Relaxed surfaces of MoAlGe (Fdd2)

Miller indices refer to the conventional cell with roughly a = 4.9 Å, b = 8.9 Å, c = 8.4 Å. A slab's termination, or an adsorbate's site, needn't be the most stable one. Unless it was free, the lattice is the bulk crystal's, which may come from another functional.

A (010) slab (4 Al, 4 Ge and 4 Mo atoms), relaxed in RPBE:
12
Lattice="4.8972 0 0 -2.4438 4.2438 0 0 0 21.2848" pbc="T T F"
Ge 2.473 1.42 7.148
Al 0.052 2.827 7.234
Mo 0.059 0.024 7.428
Mo 2.404 0.007 9.514
Ge -0.053 1.439 9.541
Al 2.423 2.771 9.5
Ge -1.275 3.561 11.743
Al 3.645 0.649 11.785
Mo 1.182 2.129 11.771
Mo -1.163 2.146 13.857
Al 1.274 0.705 14.05
Ge 1.251 3.542 14.136

A (010) slab with N added as an adsorbate (12 Al, 12 Ge, 12 Mo and 1 N atoms), relaxed in RPBE with the first 18 atoms held:
37
Lattice="-7.341 4.2438 0 -0.0095 -8.4877 0 0 0 21.2848" pbc="T T F"
Ge -2.434 -7.068 5.898
Ge -4.878 -2.824 5.898
Ge -7.322 1.42 5.898
Al -4.855 -5.66 5.984
Al -7.299 -1.416 5.984
Al -2.402 -1.416 5.984
Mo -7.292 -4.22 6.178
Mo -2.395 -4.22 6.178
Mo -4.838 0.024 6.178
Al -2.484 -5.717 8.25
Al -4.928 -1.473 8.25
Al -0.03 -1.473 8.25
Ge -0.063 -7.048 8.291
Mo -4.946 -4.237 8.264
Mo -0.049 -4.237 8.264
Ge -2.507 -2.805 8.291
Mo -2.493 0.007 8.264
Ge -4.95 1.439 8.291
Ge -1.256 -4.973 10.466
Ge -6.177 -4.907 10.524
Mo -6.143 -2.14 10.548
Mo -1.254 -2.148 10.498
Ge -3.718 -0.695 10.483
Al -6.157 0.661 10.478
Mo -3.718 2.098 10.511
Al -3.676 -3.628 10.553
Al -1.243 0.638 10.599
Mo -3.595 -2.098 12.613
Mo -6.079 2.105 12.592
Mo -1.134 -6.356 12.784
Al -1.184 -3.628 12.789
Ge -5.918 -0.598 12.767
Al -3.497 0.696 12.8
Ge -3.701 -4.987 12.902
Ge -1.159 -1.007 12.935
Al -5.987 -3.575 12.954
N -7.343 -2.728 14.011

A (010) slab with N added as an adsorbate (12 Al, 12 Ge, 12 Mo and 1 N atoms), relaxed in RPBE with the first 18 atoms held:
37
Lattice="-7.341 4.2438 0 -0.0095 -8.4877 0 0 0 21.2848" pbc="T T F"
Ge -2.434 -7.068 5.898
Ge -4.878 -2.824 5.898
Ge -7.322 1.42 5.898
Al -4.855 -5.66 5.984
Al -7.299 -1.416 5.984
Al -2.402 -1.416 5.984
Mo -7.292 -4.22 6.178
Mo -2.395 -4.22 6.178
Mo -4.838 0.024 6.178
Al -2.484 -5.717 8.25
Al -4.928 -1.473 8.25
Al -0.03 -1.473 8.25
Ge -0.063 -7.048 8.291
Mo -4.946 -4.237 8.264
Mo -0.049 -4.237 8.264
Ge -2.507 -2.805 8.291
Mo -2.493 0.007 8.264
Ge -4.95 1.439 8.291
Ge -1.33 -4.865 10.441
Ge -6.16 -4.93 10.513
Al -3.733 -3.582 10.511
Ge -3.759 -0.638 10.499
Al -1.314 0.624 10.491
Mo -6.25 -2.102 10.613
Mo -1.315 -2.114 10.565
Al -6.167 0.672 10.555
Mo -3.674 2.124 10.55
Mo -0.841 -6.328 12.451
Mo -3.421 -1.99 12.639
Mo -5.959 2.166 12.651
Al -0.962 -3.577 12.781
Ge -3.511 -4.899 12.929
Al -5.776 -3.51 12.865
Ge -0.879 -0.587 12.856
Al -3.574 0.856 12.912
Ge -5.988 -0.635 13.032
N -2.731 -0.634 13.766
